Relaxed structures: amorphous Ti50Cu26Hf24

A learned potential made each cell by melting and quenching, and DFT then relaxed it at 0 K.

A cell of the glass, with its volume free (26 Cu, 24 Hf and 50 Ti atoms), relaxed in r2SCAN:
100
Lattice="11.9328 0 0 0 11.9328 0 0 0 11.9328" pbc="T T T"
Hf 10.021 11.034 0.004
Ti 4.862 3.208 0.088
Hf 3.543 9.285 0.24
Ti 6.118 5.513 0.275
Hf 5.353 0.032 0.786
Ti 10.616 2.137 0.775
Hf 1.864 2.348 0.814
Cu 1.53 7.097 0.818
Cu 8.652 8.849 1.1
Cu 7.69 3.806 1.241
Cu 2.674 11.663 1.229
Ti 0.357 4.709 1.329
Ti 3.045 5.065 1.713
Cu 1.17 9.736 1.733
Ti 10.774 7.244 1.921
Ti 8.223 11.469 2.008
Ti 9.841 4.635 2.078
Ti 7.652 6.601 2.15
Cu 6.249 9.583 2.134
Ti 4.811 7.361 2.311
Ti 3.986 2.202 2.447
Hf 11.716 11.923 2.418
Ti 6.707 1.868 2.53
Cu 10.601 9.635 2.462
Cu 3.663 9.804 2.794
Hf 5.412 4.529 3.081
Ti 1.752 7.738 3.194
Ti 0.396 2.583 3.261
Cu 5.145 11.683 3.346
Hf 9.477 1.779 3.397
Hf 2.427 0.186 3.825
Hf 8.404 8.972 3.812
Cu 7.866 4.106 3.863
Ti 0.082 5.651 3.978
Cu 0.605 10.06 4.214
Hf 2.592 4.005 4.276
Cu 6.464 6.799 4.295
Cu 9.967 11.086 4.445
Ti 9.2 6.072 4.457
Ti 7.374 11.815 4.495
Ti 11.016 8.117 4.805
Ti 3.849 6.666 4.887
Hf 5.613 9.267 4.922
Ti 4.987 1.924 5.001
Cu 2.988 9.089 5.025
Ti 11.927 0.902 5.311
Ti 10.283 3.473 5.343
Cu 4.203 11.377 5.673
Hf 7.501 2.41 5.812
Ti 1.235 7.084 5.976
Ti 2.496 1.767 6.24
Hf 5.831 4.987 6.181
Cu 8.378 10.053 6.331
Ti 7.646 7.444 6.372
Cu 10.984 10.235 6.534
Ti 0.714 3.551 6.641
Ti 10.905 5.753 6.585
Hf 1.607 10.514 6.611
Hf 9.548 0.569 6.953
Ti 3.154 4.703 6.956
Ti 8.437 4.823 7.073
Hf 6.42 11.839 7.262
Cu 5.405 7.196 7.583
Ti 2.869 7.509 7.586
Ti 9.689 8.195 7.709
Ti 4.426 9.65 7.666
Hf 5.128 2.723 7.993
Ti 3.529 0.239 8.139
Ti 10.469 3.396 8.159
Hf 0.573 0.903 8.311
Ti 0.241 8.182 8.512
Ti 0.996 5.519 8.592
Ti 7.171 9.131 8.639
Ti 7.944 2.336 8.722
Ti 2.482 3.044 8.97
Cu 10.165 5.988 9.065
Ti 10.929 10.474 9.248
Hf 7.478 6.418 9.314
Hf 4.392 5.441 9.455
Ti 8.251 11.434 9.546
Hf 2.235 10.154 9.575
Cu 4.615 8.181 9.794
Ti 5.342 10.851 9.949
Ti 10.049 1.427 9.992
Cu 5.862 1.301 10.057
Cu 6.5 3.857 10.18
Ti 2.101 7.317 10.262
Hf 0.156 3.397 10.529
Ti 9.337 8.486 10.49
Ti 3.415 0.97 10.749
Hf 9.165 4.109 10.84
Ti 11.414 6.336 11.102
Cu 2.251 4.87 11.197
Hf 0.686 0.144 11.341
Ti 0.183 9.049 11.428
Ti 7.83 1.525 11.722
Ti 6.492 8.113 11.673
Cu 7.321 10.444 11.675
Cu 8.798 6.479 11.925
Cu 3.959 6.675 11.877

A cell of the glass, with its volume free (26 Cu, 24 Hf and 50 Ti atoms), relaxed in r2SCAN:
100
Lattice="11.931 0 0 0 11.931 0 0 0 11.931" pbc="T T T"
Hf 6.792 11.382 0.106
Ti 2.262 0.142 0.168
Ti 2.683 5.234 0.191
Ti 5.267 4.165 0.704
Ti 2.455 7.834 0.749
Cu 9.599 1.319 0.768
Hf 0.241 2.202 0.813
Ti 7.593 5.423 0.791
Ti 9.347 10.103 0.82
Ti 0.206 6.06 1.189
Ti 9.891 4.006 1.307
Ti 5.033 7.019 1.373
Hf 4.301 10.11 1.393
Hf 11.831 8.961 1.556
Ti 5.489 1.587 1.817
Ti 9.534 7.13 1.79
Hf 7.029 9.05 1.962
Ti 2.802 3.123 2.186
Cu 1.717 10.752 2.287
Ti 11.162 11.659 2.407
Cu 3.457 0.485 2.451
Hf 8.216 0.21 2.626
Ti 7.522 3.252 2.626
Ti 2.606 5.903 2.875
Ti 0.263 4.157 3.145
Ti 10.094 2.27 3.461
Hf 4.956 4.408 3.456
Ti 2.29 8.496 3.459
Hf 9.61 9.543 3.541
Hf 7.139 6.478 3.602
Hf 1.217 1.233 3.679
Ti 11.644 6.923 3.745
Ti 5.827 11.402 3.841
Ti 9.472 4.911 3.933
Ti 4.901 8.441 3.851
Cu 7.332 9.034 4.747
Hf 0.357 9.945 4.687
Ti 3.22 10.907 4.657
Hf 4.126 1.845 4.772
Ti 7.085 1.737 4.904
Ti 2.32 4.041 4.987
Cu 1.721 6.474 5.21
Ti 10.683 0.378 5.422
Cu 11.897 2.794 5.436
Ti 4.389 6.165 5.533
Ti 9.59 7.557 5.529
Ti 8.034 11.274 5.599
Ti 6.677 4.301 5.686
Ti 9.287 2.85 6.087
Ti 11.28 5.222 6.055
Cu 5.415 9.649 6.126
Ti 2.919 8.588 6.208
Cu 6.589 7.308 6.282
Cu 8.474 5.701 6.421
Ti 5.331 0.151 6.506
Hf 1.744 0.868 6.674
Ti 0.235 7.748 6.758
Ti 10.227 9.892 6.917
Ti 4.271 3.636 7.09
Cu 1.166 10.291 7.129
Cu 7.653 9.352 7.382
Cu 1.667 3.373 7.467
Cu 11.234 2.344 7.707
Cu 3.591 10.644 7.674
Hf 2.614 6.041 7.807
Hf 9.045 0.517 7.963
Hf 6.659 2.387 8.145
Ti 5.676 5.574 8.063
Ti 9.087 4.415 8.283
Ti 5.113 8.357 8.341
Ti 10.35 7.124 8.362
Cu 11.511 11.911 8.385
Ti 3.885 1.296 8.743
Ti 11.781 4.608 8.718
Ti 7.708 7.023 8.819
Cu 2.36 8.653 8.779
Hf 6.311 11.191 8.985
Ti 11.856 9.46 9.129
Cu 1.818 11.32 9.345
Cu 2.343 4.36 9.739
Hf 8.924 9.586 9.717
Hf 1.188 1.863 9.834
Ti 4.843 3.726 10.054
Cu 7.4 4.441 10.056
Hf 10.15 2.553 10.226
Hf 0.891 6.875 10.342
Ti 3.893 10.222 10.305
Ti 3.876 7.117 10.446
Cu 8.794 0.229 10.564
Hf 9.842 5.753 10.796
Cu 6.133 6.284 10.809
Ti 6.095 8.905 10.908
Ti 4.772 0.892 11.158
Cu 0.259 4.292 11.233
Cu 10.748 8.298 11.189
Cu 1.508 9.612 11.177
Hf 11.35 11.553 11.254
Hf 7.344 2.432 11.608
Cu 2.989 2.673 11.576
Cu 8.201 7.794 11.576

A cell of the glass, with its volume free (26 Cu, 24 Hf and 50 Ti atoms), relaxed in r2SCAN:
100
Lattice="11.9306 0 0 0 11.9306 0 0 0 11.9306" pbc="T T T"
Ti 8.753 0.235 0.016
Cu 3.689 1.593 0.38
Ti 3 4.362 0.485
Ti 7.753 5.276 0.47
Ti 10.395 4.665 0.811
Cu 3.84 10.949 0.799
Ti 8.197 2.636 0.889
Ti 6.854 7.762 0.99
Hf 1.443 9.508 1.032
Ti 10.839 1.827 1.08
Hf 9.142 9.701 1.235
Cu 9.592 7.03 1.283
Ti 0.774 6.367 1.385
Ti 6.193 10.037 1.413
Ti 6.17 0.734 1.458
Ti 4.05 8.104 1.45
Ti 5.405 5.539 1.726
Hf 1.769 0.642 1.79
Cu 11.071 11.297 1.845
Ti 1.097 3.559 2.326
Ti 4.166 3.035 2.484
Ti 2.993 5.84 2.813
Ti 8.823 0.788 2.923
Hf 11.169 8.274 2.985
Ti 9.694 3.375 3.135
Ti 6.947 3.039 3.395
Hf 8.139 5.953 3.377
Cu 7.945 8.642 3.412
Hf 4.031 10.72 3.406
Ti 11.232 5.513 3.521
Cu 7.052 11.069 3.622
Ti 5.259 8.017 3.666
Ti 0.685 10.77 3.712
Cu 5.214 1.062 3.831
Ti 11.652 1.441 3.78
Hf 2.211 8.421 4.023
Cu 9.781 10.403 3.976
Cu 5.453 5.14 4.217
Hf 2.564 1.457 4.519
Cu 2.853 4.161 4.608
Cu 1.314 6.136 4.854
Hf 0.344 3.651 5.411
Cu 9.466 4.952 5.448
Ti 6.901 1.105 5.643
Ti 4.832 3.145 5.628
Cu 11.662 9.266 5.648
Cu 11.135 11.613 5.627
Hf 9.624 2.101 5.716
Ti 3.843 6.658 5.655
Hf 9.437 7.99 5.659
Ti 6.779 9.646 5.675
Ti 6.592 6.792 5.842
Ti 4.143 9.353 6.044
Cu 4.412 0.242 6.188
Ti 7.313 3.894 6.21
Ti 8.806 11.286 6.341
Cu 0.496 1.36 6.555
Hf 1.844 11.073 6.62
Ti 11.387 5.947 6.715
Ti 2.458 4.912 7.051
Hf 1.507 8.088 7.091
Ti 2.789 2.083 7.365
Cu 9.855 3.789 7.803
Ti 5.598 5.163 7.846
Ti 8.488 6.168 7.752
Ti 8.128 1.729 8.029
Ti 8.458 9.336 8.017
Cu 10.628 1.152 8.098
Ti 11.091 10.557 8.115
Hf 6.225 11.214 8.133
Hf 5.445 2.308 8.356
Ti 3.707 6.961 8.475
Ti 10.64 7.81 8.482
Hf 6.175 8.134 8.491
Cu 3.733 9.499 8.493
Hf 0.464 3.294 8.615
Cu 3.57 11.831 8.625
Cu 1.021 0.557 8.995
Ti 0.947 6.145 9.085
Cu 8.965 11.711 9.319
Hf 3.308 4.394 9.628
Hf 1.427 9.711 9.723
Hf 7.775 4.164 9.761
Cu 3.185 1.847 9.925
Ti 10.356 5.448 9.982
Cu 9.875 9.726 10.336
Cu 7.24 1.397 10.382
Ti 8.406 7.255 10.436
Ti 10.222 2.341 10.473
Ti 7.363 10.014 10.733
Ti 5.122 0.128 10.761
Hf 5.573 6.22 10.762
Ti 4.647 9.226 10.962
Ti 11.454 11.574 11.134
Cu 2.346 11.719 11.062
Hf 2.593 7.182 11.178
Ti 0.505 4.48 11.284
Ti 1.106 2.087 11.368
Hf 11.367 7.923 11.375
Hf 5.583 3.226 11.588

A cell of the glass, with its volume free (26 Cu, 24 Hf and 50 Ti atoms), relaxed in r2SCAN:
100
Lattice="11.9225 0 0 0 11.9225 0 0 0 11.9225" pbc="T T T"
Hf 8.803 0.104 0.048
Ti 9.537 6.191 0.014
Hf 1.663 2.45 0.199
Cu 4.468 1.188 0.332
Ti 11.909 4.976 0.303
Ti 10.398 2.609 0.421
Ti 5.956 10.802 0.534
Ti 11.728 0.31 0.752
Hf 7.406 8.205 0.824
Ti 3.623 8.9 0.81
Cu 5.075 6.789 1.095
Cu 11.254 7.67 1.102
Ti 2.625 5.026 1.152
Ti 2.408 11.591 1.188
Ti 8.333 3.909 1.517
Ti 6.716 1.42 1.806
Hf 5.111 3.971 1.802
Hf 9.903 9.773 1.889
Cu 1.504 8.553 2.138
Cu 3.342 2.11 2.382
Ti 11.512 3.842 2.624
Ti 7.559 10.902 2.611
Ti 9.718 6.046 2.84
Ti 0.725 6.322 2.772
Ti 4.868 11.809 2.84
Hf 9.801 1.025 2.91
Ti 6.879 5.963 2.94
Ti 0.823 1.599 2.974
Hf 5.551 8.929 2.999
Hf 0.436 10.625 3.176
Hf 3.592 6.772 3.329
Cu 3.107 9.88 3.387
Cu 8.247 8.288 3.498
Cu 6.902 3.357 3.692
Ti 2.19 4.173 3.884
Cu 2.629 0.295 3.965
Ti 10.846 8.144 4.161
Ti 9.268 3.704 4.256
Ti 7.378 0.71 4.508
Ti 4.883 1.967 4.544
Ti 9.779 10.705 4.759
Ti 1.53 8.227 4.877
Cu 0.056 0.353 5.141
Hf 4.946 4.683 5.056
Cu 5.95 7.254 5.132
Cu 11.769 2.805 5.197
Hf 11.393 5.516 5.186
Ti 8.468 6.333 5.326
Cu 4.062 8.89 5.453
Hf 7.113 9.678 5.451
Ti 4.703 11.379 5.508
Cu 2.074 10.771 5.754
Ti 2.396 6.021 6.024
Ti 9.694 1.211 6.096
Hf 2.456 1.982 6.07
Cu 11.789 9.856 6.199
Hf 7.411 3.083 6.391
Cu 9.633 8.387 6.404
Ti 7.226 0.116 7.023
Cu 6.597 5.631 6.956
Cu 2.25 8.827 7.292
Ti 4.991 1.576 7.381
Ti 1.048 4.074 7.447
Hf 11.894 7.313 7.418
Hf 10.144 3.561 7.487
Ti 0.457 0.358 7.631
Hf 4.517 7.402 7.565
Ti 9.669 10.754 7.648
Hf 4.006 4.319 7.917
Ti 7.377 8.21 7.872
Ti 5.529 10.155 7.895
Ti 3.111 11.208 8.156
Hf 9.036 6.119 8.293
Cu 2.128 6.551 8.733
Cu 0.315 9.764 8.733
Cu 9.82 8.656 8.901
Hf 8.658 1.265 9.097
Hf 2.739 1.868 9.14
Ti 6.553 3.426 9.091
Cu 6.316 6.078 9.241
Ti 11.461 5.039 9.514
Hf 11.559 2.129 9.774
Hf 5.645 0.427 9.948
Ti 7.816 10.205 9.881
Ti 2.539 8.834 9.953
Cu 10.565 11.136 10.081
Ti 9.013 4.011 10.239
Ti 2.104 4.651 10.278
Cu 8.026 7.506 10.311
Ti 11.583 7.58 10.263
Hf 5.467 8.726 10.308
Ti 1.192 11.682 10.263
Ti 4.21 6.178 10.701
Ti 4.466 3.406 10.903
Cu 3.614 10.949 10.907
Cu 9.748 9.066 11.324
Ti 7.134 2.487 11.406
Ti 6.8 5.318 11.59
Ti 1.758 7.063 11.787
Ti 0.525 9.727 11.865

A cell of the glass, with its volume free (26 Cu, 24 Hf and 50 Ti atoms), relaxed in r2SCAN:
100
Lattice="11.9164 0 0 0 11.9164 0 0 0 11.9164" pbc="T T T"
Ti 6.647 1.14 0.113
Ti 4.738 5.833 0.144
Ti 11.645 6.317 0.073
Cu 0.919 10.709 0.122
Cu 7.655 3.325 0.175
Ti 2.15 5.29 0.379
Ti 5.626 10.517 0.366
Ti 8.357 10.52 0.47
Ti 4.854 3.215 0.617
Hf 7.071 7.869 0.801
Ti 1.562 8.281 0.812
Ti 10.548 8.961 0.982
Ti 9.389 6.062 1.067
Ti 0.032 3.447 1.194
Ti 10.575 0.207 1.369
Ti 1.742 0.804 1.557
Ti 4.166 8.131 1.565
Cu 3.024 10.581 1.608
Ti 6.992 5.065 1.888
Cu 7.671 0.27 2.267
Hf 9.331 2.985 2.337
Hf 4.702 0.736 2.392
Ti 11.534 7.545 2.745
Ti 2.519 3.122 2.765
Ti 4.567 4.817 2.814
Ti 0.458 10.508 2.846
Ti 2.191 6.222 2.871
Ti 6.744 9.808 2.867
Ti 6.528 2.545 3.013
Ti 11.852 1.64 3.203
Ti 9.634 10.207 3.226
Ti 8.63 7.765 3.259
Cu 2.179 8.762 3.293
Ti 5.865 7.192 3.513
Hf 11.576 4.784 3.809
Cu 8.803 5.229 3.799
Ti 4.257 10.169 3.848
Ti 9.361 0.663 4.021
Ti 2.33 0.313 4.262
Hf 6.569 11.893 4.942
Hf 6.307 4.661 4.96
Cu 10.219 6.956 5.121
Cu 11.208 9.253 5.074
Cu 1.494 2.851 5.179
Ti 3.678 7.756 5.194
Cu 11.559 11.683 5.239
Ti 8.13 2.602 5.259
Hf 3.04 4.949 5.257
Hf 0.992 7.251 5.34
Hf 4.36 2.156 5.401
Ti 10.984 2.476 5.523
Cu 7.766 6.818 5.551
Ti 1.839 10.064 5.623
Ti 5.998 8.987 5.669
Ti 8.717 9.521 5.719
Hf 9.474 4.781 6.481
Ti 4.174 11.22 6.527
Cu 5.404 6.536 6.65
Ti 0.289 5.026 6.833
Hf 9.285 0.554 6.942
Hf 1.448 0.94 6.982
Ti 6.516 1.5 7.547
Cu 4.492 3.971 7.462
Ti 2.982 6.24 7.62
Ti 10.842 7.575 7.55
Ti 11.571 10.291 7.603
Ti 6.865 10.392 7.559
Cu 2.064 3.519 7.704
Cu 11.2 2.95 7.923
Hf 6.919 4.538 7.85
Ti 1.864 8.57 7.871
Hf 7.696 7.517 8.051
Ti 4.662 8.656 8.24
Cu 3.905 1.665 8.277
Cu 9.316 9.826 8.504
Ti 11.182 0.786 9.14
Hf 8.808 2.838 9.167
Cu 0.866 6.086 9.175
Cu 5.152 6.054 9.157
Hf 10.003 5.614 9.332
Hf 1.833 11.088 9.349
Hf 5.015 11.388 9.338
Cu 1.874 1.844 9.554
Hf 8.11 11.908 9.699
Ti 5.846 2.835 9.927
Ti 3.406 4.256 9.962
Hf 0.277 8.536 10.097
Cu 7.059 9.46 10.089
Hf 0.338 3.788 10.226
Ti 2.876 7.125 10.303
Hf 9.3 8.125 10.602
Hf 7.315 5.553 10.7
Cu 5.321 8.005 10.71
Ti 10.654 10.782 10.785
Ti 3.421 9.658 11.147
Hf 3.816 0.869 11.335
Cu 0.253 1.216 11.401
Cu 9.528 1.532 11.464
Cu 9.888 4.024 11.542
Cu 2.189 2.79 11.884

A cell of the glass, with its volume free (26 Cu, 24 Hf and 50 Ti atoms), relaxed in r2SCAN:
100
Lattice="11.9309 0 0 0 11.9309 0 0 0 11.9309" pbc="T T T"
Hf 7.53 10.732 0.118
Cu 8.338 7.957 0.455
Cu 0.059 3.394 0.625
Hf 3.241 9.457 0.599
Cu 2.501 4.469 0.816
Ti 5.704 8.174 0.841
Ti 0.075 0.757 0.966
Cu 2.858 6.929 1.093
Ti 4.878 5.175 1.265
Ti 9.861 10.515 1.31
Ti 7.286 3.699 1.447
Ti 0.481 5.891 1.4
Ti 9.611 5.277 1.52
Ti 0.525 10.083 1.623
Cu 7.024 1.05 1.702
Ti 4.711 2.393 1.831
Ti 10.54 7.911 1.92
Hf 9.604 2.117 2.078
Cu 5.543 11.061 2.117
Hf 2.627 0.049 2.329
Ti 7.151 6.265 2.42
Ti 7.556 9.098 2.656
Cu 11.564 3.707 2.925
Ti 1.324 7.989 2.981
Ti 2.102 2.68 3.174
Ti 4.527 7.119 3.168
Ti 2.511 5.379 3.369
Ti 3.857 9.681 3.425
Ti 11.835 0.762 3.464
Ti 8.27 11.563 3.462
Ti 10.5 10.025 3.654
Cu 9.351 7.037 3.903
Hf 5.313 4.285 3.968
Ti 11.724 5.942 4.129
Ti 4.583 1.034 4.168
Ti 7.267 1.965 4.229
Hf 8.89 4.302 4.177
Cu 1.311 10.184 4.457
Cu 6.204 10.827 4.573
Cu 7.068 6.628 4.841
Cu 9.733 1.272 4.913
Ti 1.693 0.793 5.197
Ti 5.497 8.603 5.28
Hf 8.43 8.996 5.34
Hf 2.666 7.705 5.371
Hf 11.751 3.104 5.474
Ti 2.756 4.118 5.726
Hf 11.489 8.29 5.856
Ti 3.652 10.883 5.947
Ti 11.378 11.152 5.965
Cu 5.627 2.918 6.147
Ti 4.66 6.164 6.338
Ti 6.033 0.399 6.508
Hf 9.631 6.07 6.472
Ti 3.571 1.602 6.747
Ti 6.989 4.975 6.654
Cu 0.369 5.527 6.691
Hf 8.405 2.645 6.899
Hf 8.69 11.605 6.887
Cu 1.655 9.534 7.05
Cu 7.095 7.5 7.217
Cu 6.512 9.951 7.243
Ti 10.954 1.174 7.665
Ti 4.437 8.473 7.865
Ti 1.596 0.043 8.004
Ti 9.353 8.841 7.952
Hf 1.398 3.235 8.1
Hf 2.273 6.486 8.183
Hf 4.381 4.064 8.261
Ti 10.496 3.851 8.583
Ti 11.407 7.333 8.716
Ti 11.667 10.145 8.728
Ti 4.217 11.499 8.681
Ti 6.056 1.8 8.861
Cu 5.945 6.141 8.874
Hf 8.848 6.301 9.373
Ti 2.511 9.262 9.373
Ti 6.909 11.41 9.403
Ti 8.841 1.712 9.485
Cu 3.267 1.767 9.511
Ti 7.341 4.014 9.511
Cu 9.445 11.221 9.581
Hf 6.866 8.489 9.856
Hf 11.753 1.745 10.28
Cu 2.865 4.3 10.298
Hf 0.438 5.141 10.486
Cu 4.799 9.764 10.473
Hf 4.083 6.829 10.632
Ti 9.805 8.9 10.603
Ti 1.843 11.345 10.92
Ti 5.172 3.296 11.194
Cu 11.273 10.973 11.168
Ti 9.64 3.749 11.302
Hf 0.759 8.244 11.308
Cu 7.199 1.79 11.358
Cu 10.436 6.58 11.479
Hf 4.886 0.247 11.632
Ti 7.07 5.931 11.618
Cu 9.477 0.758 11.767
Hf 2.475 2.094 11.926
